Relaxed surfaces of ZnSb2O6 (P42/mnm)

Miller indices refer to the conventional cell with roughly a = 4.7 Å, c = 9.3 Å. A slab's termination, or an adsorbate's site, needn't be the most stable one. Unless it was free, the lattice is the bulk crystal's, which may come from another functional.

A (210) slab (60 O, 20 Sb and 10 Zn atoms), relaxed in r2SCAN with the first 36 atoms held:
90
Lattice="9.2941 0 0 0 10.4689 0 0 0 25.371" pbc="T T F"
Sb 1.56 1.047 10.698
Zn 4.647 1.047 10.698
Sb 7.735 1.047 10.698
O 1.61 2.936 11.328
O 7.684 2.936 11.328
O 4.647 3.001 11.349
O 3.037 7.745 11.54
O 6.258 7.745 11.54
O 0 7.724 11.605
Zn 0 4.188 11.745
Sb 3.087 4.188 11.745
Sb 6.207 4.188 11.745
O 3.037 0.63 11.95
O 6.258 0.63 11.95
O 0 0.651 11.884
O 4.647 5.374 12.14
O 1.61 5.439 12.162
O 7.684 5.439 12.162
Sb 1.56 7.328 12.792
Zn 4.647 7.328 12.792
Sb 7.735 7.328 12.792
O 1.61 9.217 13.421
O 7.684 9.217 13.421
O 4.647 9.282 13.443
O 3.037 3.558 13.634
O 6.258 3.558 13.634
O 0 3.536 13.699
Zn 0 0 13.839
Sb 3.087 0 13.839
Sb 6.207 0 13.839
O 0 6.933 13.978
O 3.037 6.911 14.043
O 6.258 6.911 14.043
O 4.647 1.186 14.234
O 1.61 1.252 14.256
O 7.684 1.252 14.256
O 1.699 0.943 6.803
O 7.595 0.943 6.803
O 4.647 0.801 7.179
O 2.916 5.68 7.282
O 6.378 5.68 7.282
Zn 0 1.769 7.392
O 0 5.598 7.394
Sb 3.075 1.956 7.584
Sb 6.219 1.956 7.584
O 4.647 3.253 7.623
Zn 4.647 5.353 7.837
O 1.617 3.255 7.919
O 7.677 3.255 7.919
Sb 1.567 5.161 8.498
Sb 7.727 5.161 8.498
O 4.647 7.269 9.01
O 1.596 7.266 9.067
O 7.698 7.266 9.067
O 0 1.352 9.476
O 3.059 1.416 9.47
O 6.236 1.416 9.47
Zn 0 8.31 9.652
Sb 3.079 8.3 9.698
Sb 6.215 8.3 9.698
O 0 4.893 9.799
O 2.983 4.877 9.9
O 6.312 4.877 9.9
O 1.639 9.634 9.942
O 7.655 9.634 9.942
O 4.647 9.547 9.969
Sb 1.579 3.105 14.941
Sb 7.715 3.105 14.941
Zn 4.647 2.923 15.325
O 1.614 5.103 15.725
O 7.68 5.103 15.725
O 3.013 9.772 15.704
O 6.282 9.772 15.704
O 4.647 5.088 15.755
O 0 9.79 15.808
Zn 0 6.244 15.868
Sb 3.093 6.325 15.866
Sb 6.201 6.325 15.866
O 0 2.79 16.095
O 2.952 2.751 16.193
O 6.342 2.751 16.193
O 1.649 7.438 16.644
O 4.647 7.444 16.551
O 7.645 7.438 16.644
Sb 1.576 9.393 17.037
Sb 7.718 9.393 17.037
Zn 4.647 9.553 17.316
O 0 9.269 18.234
O 2.962 9.605 18.279
O 6.332 9.605 18.279
